Relaxed structures: Im-3m W(110) on I4/mmm OsAl2(001)

7 cells of W(110) on 5 of OsAl2(001), with [1-10] along [1-10]; the film is strained by +0.7% and −0.3% in the plane and +0.0% along its normal. The learned potential PET-MAD placed the film on the substrate, for up to three pairs of terminations. DFT then relaxed up to 6 Å on each side of the interface, with the rest of the substrate held and the rest of the film rigid, and the same atoms of each slab alone.

The interface (Al60Os30W42), relaxed in r2SCAN+rVV10:
132
Lattice="3.1491 3.1491 0 -9.4473 6.2982 0 0 0 50.4" pbc="T T F"
Al -3.143 3.151 6.942
Al 0.006 3.151 6.942
Al -9.442 6.3 6.942
Al -6.293 6.3 6.942
Al -3.143 6.3 6.942
Os -1.569 1.575 8.257
Os -4.718 4.724 8.257
Os -1.569 4.724 8.257
Os -7.868 7.873 8.257
Os -4.718 7.873 8.257
Al -3.146 3.15 9.577
Al 0.004 3.15 9.577
Al -9.444 6.299 9.577
Al -6.295 6.299 9.577
Al -3.146 6.299 9.577
Al -1.573 1.575 11.057
Al 1.576 1.575 11.057
Al -4.722 4.724 11.057
Al -1.573 4.724 11.057
Al -4.722 7.874 11.057
Os 0 0 12.362
Os -3.149 3.149 12.362
Os 0 3.149 12.362
Os -6.298 6.298 12.362
Os -3.149 6.298 12.362
Al -1.574 1.575 13.699
Al 1.575 1.575 13.699
Al -4.724 4.724 13.699
Al -1.575 4.724 13.699
Al -4.724 7.873 13.699
Al 0 0 15.167
Al -3.149 3.149 15.167
Al 0 3.149 15.167
Al -6.298 6.298 15.167
Al -3.149 6.298 15.167
Os -1.574 1.575 16.504
Os 1.575 1.575 16.504
Os -4.724 4.724 16.504
Os -1.575 4.724 16.504
Os -4.724 7.873 16.504
Al 0 0 17.841
Al -3.149 3.149 17.841
Al 0 3.149 17.841
Al -6.298 6.298 17.841
Al -3.149 6.298 17.841
Al -1.574 1.575 19.31
Al 1.575 1.575 19.31
Al -4.724 4.724 19.31
Al -1.575 4.724 19.31
Al -4.724 7.873 19.31
Os 0 0 20.647
Os -3.149 3.149 20.647
Os 0 3.149 20.647
Os -6.298 6.298 20.647
Os -3.149 6.298 20.647
Al -1.574 1.575 21.984
Al 1.575 1.575 21.984
Al -4.724 4.724 21.984
Al -1.575 4.724 21.984
Al -4.724 7.873 21.984
Al 0 0 23.452
Al -3.149 3.149 23.452
Al 0 3.149 23.452
Al -6.298 6.298 23.452
Al -3.149 6.298 23.452
Os -1.575 1.574 24.789
Os 1.575 1.574 24.789
Os -4.724 4.724 24.789
Os -1.575 4.724 24.789
Os -4.724 7.873 24.789
Al -3.154 3.144 26.134
Al -0.021 3.126 26.136
Al 3.139 3.14 26.135
Al -6.279 6.314 26.137
Al -3.131 6.32 26.137
Al -1.62 1.53 27.597
Al -1.587 4.716 27.592
Al -4.681 4.76 27.601
Al -7.888 7.849 27.595
Al -4.692 7.911 27.6
Os -0.065 3.085 28.837
Os -3.164 3.133 28.884
Os 3.12 3.119 28.88
Os -6.248 6.352 28.865
Os -3.088 6.354 28.855
Al -1.582 4.666 30.249
Al -1.718 1.416 30.272
Al 1.476 1.55 30.255
Al -4.622 4.89 30.27
Al -4.57 7.949 30.266
W -0.636 2.447 32.402
W 2.039 2.848 32.446
W -5.776 4.034 32.43
W -5.334 6.755 32.438
W -3.015 4.552 32.473
W -0.243 5.108 32.455
W -7.955 6.371 32.479
W 0.88 3.957 34.649
W 0.415 1.248 34.651
W -1.835 3.487 34.652
W -6.852 5.22 34.656
W -4.157 5.671 34.657
W -1.43 6.149 34.657
W -6.37 7.953 34.656
W -0.722 2.356 36.887
W 1.972 2.8 36.885
W -5.704 4.121 36.889
W -2.993 4.581 36.888
W -0.28 5.048 36.886
W -7.941 6.385 36.888
W -5.254 6.822 36.888
W 0.386 1.213 39.126
W -1.864 3.463 39.126
W 0.835 3.913 39.126
W -6.812 5.262 39.126
W -4.113 5.712 39.126
W -1.414 6.162 39.126
W -6.362 7.961 39.126
W -0.737 2.337 41.351
W 1.963 2.787 41.351
W -5.685 4.136 41.351
W -2.986 4.586 41.351
W -0.287 5.036 41.351
W -7.935 6.386 41.351
W -5.235 6.835 41.351
W 0.39 1.208 43.5
W -1.86 3.458 43.5
W 0.84 3.908 43.5
W -6.808 5.257 43.5
W -4.109 5.707 43.5
W -1.41 6.157 43.5
W -6.358 7.956 43.5

The strained slab of Im-3m W(110) alone (W42), relaxed in r2SCAN+rVV10:
42
Lattice="3.1491 3.1491 0 -9.4473 6.2982 0 0 0 24" pbc="T T F"
W -0.734 2.338 6.476
W 1.966 2.787 6.476
W -5.682 4.138 6.476
W -2.983 4.587 6.476
W -0.284 5.037 6.476
W -7.931 6.387 6.476
W -5.232 6.836 6.476
W 0.389 1.214 8.639
W -1.86 3.463 8.639
W 0.839 3.913 8.639
W -6.809 5.263 8.639
W -4.109 5.713 8.639
W -1.41 6.163 8.639
W -6.359 7.962 8.639
W -0.736 2.339 10.882
W 1.963 2.789 10.882
W -5.684 4.138 10.882
W -2.985 4.588 10.882
W -0.286 5.038 10.882
W -7.934 6.388 10.882
W -5.235 6.838 10.882
W 0.388 1.215 13.119
W -1.861 3.464 13.119
W 0.838 3.914 13.119
W -6.81 5.263 13.119
W -4.111 5.713 13.119
W -1.411 6.163 13.119
W -6.36 7.963 13.119
W -0.734 2.338 15.344
W 1.965 2.788 15.344
W -5.683 4.138 15.344
W -2.984 4.588 15.344
W -0.284 5.037 15.344
W -7.932 6.387 15.344
W -5.233 6.837 15.344
W 0.392 1.21 17.493
W -1.857 3.459 17.493
W 0.842 3.909 17.493
W -6.805 5.259 17.493
W -4.106 5.708 17.493
W -1.407 6.158 17.493
W -6.356 7.958 17.493
